Relaxed structures from a DFT study of one Sb atom on free-standing pristine monolayer 1T-PtS2

They can include metastable forms and reference structures, such as a clean host or a free molecule. Learned potentials proposed many of the starting structures, and made any amorphous part.

A slab (Pt16S32Sb, net moment 1 μB), relaxed in r2SCAN+rVV10:
49
Lattice="14.0943 0 0 -7.0471 12.206 0 0 0 16" pbc="T T F"
S 0.865 2.543 5.841
S 11.463 2.541 5.842
S 4.477 2.577 5.788
S 7.842 2.581 5.782
S -0.883 5.606 5.828
S 2.639 5.605 5.82
S 6.162 5.556 5.776
S 9.688 5.604 5.818
S -2.642 8.661 5.836
S 0.876 8.661 5.837
S 4.397 8.657 5.823
S 7.93 8.654 5.82
S -0.883 11.705 5.85
S 6.164 11.687 5.831
S -4.415 11.711 5.854
S 2.652 11.71 5.857
Pt 6.164 7.616 7.037
Pt -0.883 1.534 7.078
Pt 6.163 1.535 7.092
Pt 2.663 1.558 7.074
Pt 9.663 1.558 7.069
Pt -2.649 4.587 7.073
Pt 0.881 4.588 7.074
Pt 4.408 4.587 7.061
Pt 7.918 4.587 7.059
Pt -4.407 7.633 7.072
Pt -0.883 7.64 7.083
Pt 2.64 7.634 7.074
Pt -2.645 10.691 7.094
Pt 0.88 10.692 7.095
Pt 4.407 10.664 7.096
Pt 7.923 10.663 7.092
S 4.403 0.53 8.334
S 7.925 0.532 8.331
S -0.884 3.573 8.329
S 2.653 3.577 8.316
S 6.164 3.581 8.321
S 9.672 3.577 8.312
S -2.649 6.618 8.323
S 0.882 6.618 8.325
S 4.411 6.612 8.303
S 7.917 6.612 8.302
S -4.406 9.658 8.336
S -0.883 9.671 8.338
S 2.64 9.66 8.338
S 0.822 0.458 8.385
S 11.511 0.46 8.393
S 6.166 9.653 8.351
Sb 13.233 0.217 10.224

A slab (Pt16S32Sb, net moment 1 μB), relaxed in r2SCAN+rVV10:
49
Lattice="14.0943 0 0 -7.0471 12.206 0 0 0 16" pbc="T T F"
S 0.864 2.554 5.747
S 4.445 2.596 5.697
S 7.882 2.596 5.697
S 11.463 2.554 5.747
S -0.884 5.608 5.744
S 2.637 5.607 5.745
S 6.164 5.57 5.729
S 9.69 5.607 5.746
S -2.645 8.656 5.731
S 0.878 8.656 5.731
S 4.401 8.651 5.728
S 7.926 8.65 5.728
S -4.401 11.721 5.716
S -0.884 11.716 5.72
S 2.634 11.721 5.716
S 6.164 11.734 5.71
Pt -0.883 1.535 7.006
Pt 6.163 1.546 6.969
Pt 2.653 1.551 6.955
Pt 9.674 1.551 6.955
Pt -2.644 4.59 6.993
Pt 0.877 4.59 6.993
Pt 4.4 4.589 6.991
Pt 7.927 4.589 6.991
Pt -4.406 7.641 6.987
Pt -0.884 7.644 6.985
Pt 2.638 7.641 6.987
Pt 6.163 7.625 6.997
Pt -6.151 10.704 6.951
Pt -2.643 10.701 6.968
Pt 0.876 10.701 6.968
Pt 4.384 10.704 6.951
S 4.405 0.532 8.209
S 7.922 0.532 8.209
S -0.883 3.573 8.248
S 2.645 3.567 8.226
S 6.163 3.568 8.233
S 9.682 3.567 8.226
S -2.645 6.629 8.237
S 0.878 6.629 8.237
S 4.4 6.624 8.243
S 7.927 6.624 8.243
S -4.406 9.686 8.22
S -0.884 9.686 8.222
S 2.639 9.686 8.22
S 6.164 9.767 8.192
S 0.879 0.5 8.25
S 11.449 0.501 8.25
Sb 6.164 10.904 10.303

A slab (Pt16S32Sb, net moment 1 μB), relaxed in r2SCAN+rVV10:
49
Lattice="14.0943 0 0 -7.0471 12.206 0 0 0 16" pbc="T T F"
S 7.95 2.522 5.698
S 0.887 2.581 5.732
S 4.417 2.577 5.721
S 11.461 2.582 5.747
S -0.872 5.631 5.745
S 2.648 5.632 5.732
S 6.181 5.62 5.717
S 9.704 5.644 5.748
S -2.642 8.671 5.748
S 0.887 8.68 5.747
S 4.405 8.686 5.729
S 7.957 8.671 5.711
S -4.384 11.734 5.717
S 6.167 11.738 5.729
S -0.816 11.751 5.698
S 2.619 11.752 5.73
Pt -0.872 1.564 6.988
Pt 2.659 1.561 6.969
Pt 6.181 1.558 6.97
Pt 9.698 1.564 6.992
Pt -2.634 4.615 6.994
Pt 0.891 4.612 6.986
Pt 4.418 4.608 6.969
Pt 7.941 4.596 6.955
Pt 6.175 7.645 6.952
Pt -4.399 7.667 7.007
Pt -0.874 7.664 6.994
Pt 2.65 7.664 6.988
Pt -6.14 10.727 6.952
Pt -2.617 10.722 6.956
Pt 0.888 10.716 6.993
Pt 4.398 10.725 6.999
S 0.898 0.541 8.221
S 4.424 0.542 8.21
S 7.932 0.548 8.235
S 11.46 0.547 8.244
S -0.869 3.595 8.238
S 2.66 3.591 8.223
S 6.182 3.588 8.21
S 9.691 3.595 8.227
S -2.635 6.648 8.249
S 0.893 6.645 8.239
S 4.422 6.642 8.221
S -0.875 9.707 8.227
S 2.65 9.699 8.244
S 6.253 9.654 8.193
S 7.918 6.658 8.251
S -4.415 9.71 8.251
Sb 7.24 9.081 10.302

A slab (Pt16S32Sb, net moment 1 μB), relaxed in r2SCAN+rVV10:
49
Lattice="14.0943 0 0 -7.0471 12.206 0 0 0 16" pbc="T T F"
S 0.847 2.563 5.728
S 4.39 2.559 5.716
S 7.957 2.576 5.697
S 11.391 2.578 5.728
S -0.907 5.613 5.746
S 2.613 5.612 5.731
S 6.144 5.608 5.72
S 9.676 5.553 5.697
S -2.664 8.675 5.747
S 0.854 8.662 5.744
S 4.374 8.663 5.731
S 7.907 8.651 5.717
S -4.411 11.702 5.71
S -0.916 11.702 5.747
S 2.613 11.711 5.746
S 6.132 11.717 5.728
Pt 6.156 1.547 6.955
Pt 9.661 1.541 6.991
Pt 13.171 1.55 6.997
Pt 2.633 1.552 6.951
Pt 0.854 4.595 6.987
Pt 4.385 4.592 6.968
Pt 7.907 4.589 6.969
Pt 11.424 4.595 6.991
Pt -0.908 7.646 6.993
Pt 2.617 7.643 6.985
Pt 6.144 7.639 6.968
Pt 9.667 7.627 6.955
Pt -2.673 10.698 7.007
Pt 0.853 10.695 6.993
Pt 4.376 10.695 6.987
Pt 7.901 10.676 6.951
S 0.932 0.479 8.192
S 7.899 0.531 8.227
S 11.423 0.524 8.242
S -0.908 3.577 8.242
S 2.625 3.572 8.22
S 6.15 3.574 8.209
S 9.658 3.579 8.234
S -2.677 6.625 8.227
S 0.857 6.626 8.238
S 4.386 6.622 8.222
S 7.908 6.619 8.21
S -0.909 9.679 8.248
S 2.619 9.677 8.238
S 6.147 9.673 8.22
S 4.36 0.536 8.25
S -4.45 9.689 8.251
Sb -5.132 12.108 10.303

A slab (Pt16S32Sb, net moment 1 μB), relaxed in r2SCAN+rVV10:
49
Lattice="14.0943 0 0 -7.0471 12.206 0 0 0 16" pbc="T T F"
S 6.175 5.52 6.041
S 9.677 5.52 6.041
S 7.926 8.477 5.979
S 7.926 2.466 6.14
S -0.876 5.602 6.128
S 2.634 5.602 6.128
S -2.648 8.673 6.149
S 4.406 8.673 6.149
S 4.37 2.462 6.18
S 11.482 2.462 6.18
S 0.879 8.661 6.153
S -0.92 11.672 6.21
S 2.678 11.672 6.21
S 0.879 2.565 6.268
S -4.513 11.722 6.408
S 6.271 11.722 6.408
Pt 7.926 4.526 7.328
Pt 4.41 4.564 7.343
Pt 11.442 4.564 7.343
Pt 6.162 7.556 7.317
Pt 9.69 7.556 7.317
Pt 6.159 1.498 7.433
Pt 9.692 1.498 7.433
Pt 0.879 4.63 7.427
Pt -0.889 7.637 7.387
Pt 2.647 7.637 7.387
Pt 0.879 10.669 7.429
Pt 7.926 10.49 7.542
Pt -2.663 10.674 7.484
Pt 4.421 10.674 7.484
Pt -0.878 1.603 7.568
Pt 2.635 1.603 7.568
S 7.926 6.548 8.546
S 6.165 3.562 8.615
S 9.687 3.562 8.615
S -2.655 6.579 8.595
S 4.413 6.579 8.595
S 0.879 6.655 8.647
S 7.926 0.498 8.685
S -0.926 3.7 8.699
S 2.683 3.7 8.699
S -4.346 9.484 8.697
S 6.104 9.484 8.697
S -0.877 9.642 8.669
S 2.634 9.642 8.669
S 4.409 0.511 8.758
S 11.443 0.511 8.758
S 0.879 1.346 9.167
Sb -6.169 11.307 10.021

A slab (Pt16S32Sb, net moment 1 μB), relaxed in r2SCAN+rVV10:
49
Lattice="14.0943 0 0 -7.0471 12.206 0 0 0 16" pbc="T T F"
S -4.221 11.927 6.15
S 7.819 8.376 6.154
Pt -6.016 10.595 6.239
S 6.123 11.721 6.233
S 7.933 2.54 6.299
S 11.486 2.515 6.306
S 4.391 2.567 6.346
S -0.887 5.599 6.301
S 2.638 5.597 6.348
S 6.139 5.594 6.347
S 9.671 5.602 6.297
S 0.874 8.648 6.301
S -2.688 8.672 6.296
S -0.896 11.709 6.297
S 2.684 11.68 6.307
S 0.896 2.546 6.353
S 4.409 8.631 6.354
Pt 9.702 1.518 7.545
Pt 11.445 4.573 7.534
Pt -0.902 7.64 7.542
Pt 9.646 7.622 7.549
Pt -2.658 10.721 7.549
Pt 0.881 10.688 7.534
Pt -0.869 1.504 7.583
Pt 6.174 1.535 7.558
Pt 2.67 1.567 7.618
Pt 0.864 4.593 7.583
Pt 4.389 4.586 7.607
Pt 7.924 4.566 7.558
Pt 2.62 7.634 7.583
Pt 6.144 7.585 7.62
Pt 4.429 10.68 7.584
S 4.429 0.522 8.826
S 7.938 0.51 8.789
S 11.457 0.505 8.809
S -0.907 3.595 8.824
S 6.174 3.555 8.826
S 9.693 3.55 8.788
S -2.65 6.605 8.789
S 0.845 6.632 8.811
S 7.929 6.583 8.827
S -0.879 9.672 8.79
S 2.598 9.668 8.825
S 2.617 3.619 8.885
S 4.34 6.603 8.886
S 0.891 0.815 9.024
S -4.157 9.521 8.975
S 5.905 9.501 9.026
Sb -6.162 10.678 9.85

A slab (Pt16S32Sb, net moment 1 μB), relaxed in r2SCAN+rVV10:
49
Lattice="14.0943 0 0 -7.0471 12.206 0 0 0 16" pbc="T T F"
S 5.306 11.159 6.136
S 7.911 8.175 6.738
Pt -5.253 10.246 6.903
S -3.951 12.084 6.904
S 9.721 5.492 7.127
S 4.227 8.527 7.072
S -2.6 8.663 7.07
S 2.442 11.73 7.137
S 7.933 2.564 7.194
S 6.123 5.567 7.188
S -0.828 11.757 7.205
S 11.543 2.514 7.268
S 0.894 2.616 7.342
S 4.432 2.646 7.252
S -0.86 5.591 7.259
S 2.616 5.601 7.298
S 0.852 8.659 7.254
Sb 6.943 11.486 7.808
Pt 4.169 10.609 8.203
Pt 9.689 7.573 8.271
Pt 6.147 7.656 8.264
Pt 9.687 1.531 8.422
Pt 7.927 4.586 8.42
Pt -2.591 10.74 8.369
Pt 2.707 1.609 8.502
Pt 6.188 1.574 8.467
Pt -2.639 4.58 8.476
Pt 4.407 4.633 8.532
Pt -0.907 7.643 8.463
Pt 2.591 7.634 8.515
Pt 0.824 10.703 8.501
Pt -0.818 1.586 8.626
Pt 0.871 4.622 8.579
S -4.505 9.704 9.317
S 6.081 9.757 9.382
S 11.424 0.407 9.599
S 7.921 6.679 9.554
S 4.451 0.516 9.7
S 7.929 0.547 9.714
S 6.192 3.605 9.736
S 9.684 3.564 9.686
S -2.701 6.663 9.67
S 4.45 6.729 9.706
S -0.968 9.656 9.73
S 2.613 9.694 9.744
S 2.656 3.604 9.823
S 0.804 6.668 9.807
S 1.029 0.616 9.851
S -0.926 3.717 9.864

A slab (Pt16S32Sb, net moment 1 μB), relaxed in r2SCAN+rVV10:
49
Lattice="14.0943 0 0 -7.0471 12.206 0 0 0 16" pbc="T T F"
S 5.086 11.075 6.044
Sb 0.018 0.013 6.399
S 11.489 2.587 7.233
S 4.305 8.468 7.211
S 7.983 8.66 7.234
S 2.438 11.703 7.211
S 7.917 2.562 7.314
S 1.003 2.683 7.337
S 6.175 5.579 7.314
S 9.713 5.611 7.299
S -4.225 11.737 7.337
S 4.457 2.575 7.368
S -0.835 5.624 7.392
S 2.635 5.6 7.413
S 0.871 8.642 7.413
S -2.597 8.674 7.392
S -0.883 11.691 7.413
Pt 4.27 10.605 8.228
Pt -0.796 1.567 8.435
Pt -6.091 10.737 8.436
Pt 9.712 1.524 8.469
Pt 6.173 7.652 8.47
Pt 6.2 1.545 8.615
Pt 2.709 1.566 8.6
Pt -2.625 4.583 8.56
Pt 4.436 4.6 8.615
Pt 7.949 4.591 8.555
Pt -4.393 7.645 8.561
Pt 2.639 7.62 8.641
Pt 0.87 10.685 8.641
Pt 0.896 4.618 8.688
Pt -0.874 7.635 8.659
Pt -2.602 10.677 8.688
S 11.54 0.409 9.491
S 6.122 9.792 9.492
S 0.892 0.517 9.725
S 7.994 0.543 9.824
S 9.722 3.535 9.769
S 6.214 3.59 9.843
S 4.466 6.655 9.825
S 7.921 6.655 9.77
S 2.714 9.707 9.831
S 4.435 0.54 9.895
S -0.909 3.612 9.881
S 2.684 3.574 9.895
S -2.661 6.603 9.859
S -4.376 9.617 9.881
S 0.873 6.652 9.956
S -0.852 9.64 9.955
